Relaxed surfaces of SnMgI4 (P-3m1)

Miller indices refer to the conventional cell with roughly a = 4.3 Å, c = 14.0 Å. A slab's termination, or an adsorbate's site, needn't be the most stable one. Unless it was free, the lattice is the bulk crystal's, which may come from another functional.

A (0001) slab (4 I, 1 Mg and 1 Sn atoms), relaxed in r2SCAN+rVV10 with the first 2 atoms held:
6
Lattice="4.2866 0 0 -2.1433 3.7123 0 0 0 24.9335" pbc="T T F"
I 0 2.475 10.408
I 2.143 1.237 13.85
I 2.143 1.237 7.16
Mg 0 0 8.784
Sn 0 0 15.812
I 0 2.475 17.773

A (01-13) slab (40 I, 10 Mg and 10 Sn atoms), relaxed in r2SCAN+rVV10:
60
Lattice="4.2866 0 0 0 35.8672 0 0 0 28.9456" pbc="T T F"
I 0 5.991 7.181
I 0 9.876 7.386
Mg 2.143 7.764 7.698
I 2.143 2.14 8.246
I 0 20.099 8.251
Sn 2.143 17.577 8.371
Sn 0 35.482 8.416
I 0 15.437 8.622
I 2.143 33.349 8.71
I 2.143 12.138 10.154
I 0 26.142 10.199
Mg 0 10.139 10.289
I 0 30.022 10.313
I 2.143 8.087 10.488
Mg 2.143 27.924 10.688
Sn 2.143 2.322 11.27
I 0 4.603 11.265
I 2.143 17.837 11.325
Sn 0 20.28 11.28
I 2.143 22.56 11.259
I 0 35.764 11.374
I 0 14.429 12.867
Mg 2.143 12.41 13.048
I 2.143 32.39 13.009
I 0 10.381 13.203
Mg 0 30.375 13.191
I 2.143 28.324 13.468
I 2.143 6.931 14.418
I 0 24.86 14.399
I 2.143 2.291 14.528
Sn 0 4.611 14.473
I 0 20.229 14.546
Sn 2.143 22.544 14.473
I 2.143 16.765 15.477
I 0 34.708 15.743
Mg 0 14.714 15.754
I 2.143 12.699 15.937
Mg 2.143 32.679 15.898
I 0 30.66 16.079
I 0 9.325 17.571
I 2.143 27.252 17.62
I 0 4.619 17.681
Sn 2.143 6.9 17.676
I 2.143 22.529 17.687
Sn 0 24.808 17.666
Mg 2.143 17.165 18.258
I 2.143 1.135 18.458
I 0 15.067 18.632
I 0 18.947 18.747
Mg 0 34.95 18.657
I 2.143 32.951 18.792
I 2.143 11.74 20.236
I 0 29.652 20.323
Sn 0 9.607 20.53
Sn 2.143 27.512 20.575
I 2.143 7.082 20.699
I 0 24.989 20.694
Mg 2.143 1.457 21.247
I 0 35.213 21.559
I 0 3.23 21.765

A (01-12) slab (20 I, 5 Mg and 5 Sn atoms), relaxed in r2SCAN+rVV10:
30
Lattice="4.2866 0 0 0 15.8967 0 0 0 28.1218" pbc="T T F"
I 0 6.165 7.125
I 2.143 13.458 7.064
Sn 0 15.608 7.189
I 2.143 2.216 7.49
Mg 2.143 7.809 7.964
I 0 9.941 8.036
I 0 15.321 10.151
Sn 2.143 1.824 10.497
I 2.143 7.643 10.768
I 0 4.069 10.913
Mg 0 9.7 10.925
I 2.143 11.704 11.166
I 2.143 1.175 13.685
I 0 9.397 13.831
Sn 0 3.468 14.061
Mg 2.143 11.416 14.061
I 0 13.435 14.29
I 2.143 5.761 14.437
I 2.143 11.128 16.955
I 0 2.866 17.209
Mg 0 13.132 17.197
I 2.143 15.189 17.353
Sn 2.143 5.112 17.624
I 0 7.511 17.971
I 0 12.892 20.086
Mg 2.143 15.023 20.157
I 2.143 4.719 20.632
Sn 0 7.225 20.933
I 0 0.77 20.997
I 2.143 9.374 21.057

A (10-11) slab (40 I, 10 Mg and 10 Sn atoms), relaxed in r2SCAN+rVV10:
60
Lattice="8.5733 0 0 2.1433 14.5383 0 0 0 32.2664" pbc="T T F"
Sn 8.56 0.477 7.009
I 2.139 5.946 7.475
I 6.43 5.955 7.469
I 2.126 12.351 8.304
I 2.132 1.593 8.572
I 6.431 1.609 8.568
I 6.412 12.149 8.809
Mg 4.288 6.548 9.219
Mg 8.568 6.542 9.225
Sn 4.314 13.591 10.453
Sn 8.523 13.589 10.46
I 2.146 8.025 10.744
I 6.428 8.014 10.755
I 4.284 4.453 11.091
I 8.576 4.456 11.105
I 4.272 0.545 12.158
I 8.554 0.59 12.36
I 4.279 11.141 12.517
I 8.585 11.142 12.479
Mg 2.139 5.815 12.656
Mg 6.434 5.814 12.656
I 4.284 7.098 14.216
I 8.575 7.098 14.222
Sn 6.421 12.605 14.272
Sn 2.149 12.7 14.252
I 2.148 3.606 14.556
I 6.423 3.604 14.559
I 4.309 14.185 15.986
Mg 4.284 4.903 16.133
Mg 8.576 4.895 16.133
I 8.559 14.18 16.057
I 6.444 10.157 16.209
I 2.12 10.152 16.28
I 2.139 6.192 17.71
I 6.437 6.194 17.707
I 4.285 2.701 18.045
Sn 4.281 11.636 18.015
Sn 8.583 11.732 17.995
I 8.576 2.701 18.051
Mg 2.148 3.983 19.611
Mg 6.426 3.984 19.611
I 2.151 13.196 19.75
I 6.418 13.195 19.788
I 4.306 9.209 19.906
I 8.588 9.254 20.108
I 4.284 5.342 21.162
I 8.576 5.345 21.176
I 2.14 1.774 21.522
I 6.432 1.785 21.511
Sn 2.116 10.746 21.813
Sn 6.481 10.747 21.807
Mg 4.292 3.257 23.041
Mg 8.572 3.251 23.047
I 8.591 12.188 23.458
I 2.154 8.205 23.695
I 6.429 8.19 23.699
I 4.304 11.986 23.962
I 6.43 3.844 24.797
I 2.148 3.852 24.791
Sn 4.3 9.322 25.258

A (0001) slab (8 I, 2 Mg and 2 Sn atoms), relaxed in r2SCAN+rVV10 with the first 6 atoms held:
12
Lattice="4.2866 0 0 -2.1433 3.7123 0 0 0 38.9898" pbc="T T F"
I 2.143 1.237 13.85
Sn 0 0 15.812
I 0 2.475 17.773
I 2.143 1.237 21.216
Mg 0 0 22.84
I 0 2.475 24.464
I 2.143 1.237 7.16
Mg 0 0 8.784
I 0 2.475 10.408
I 2.143 1.237 27.907
Sn 0 0 29.868
I 0 2.475 31.83
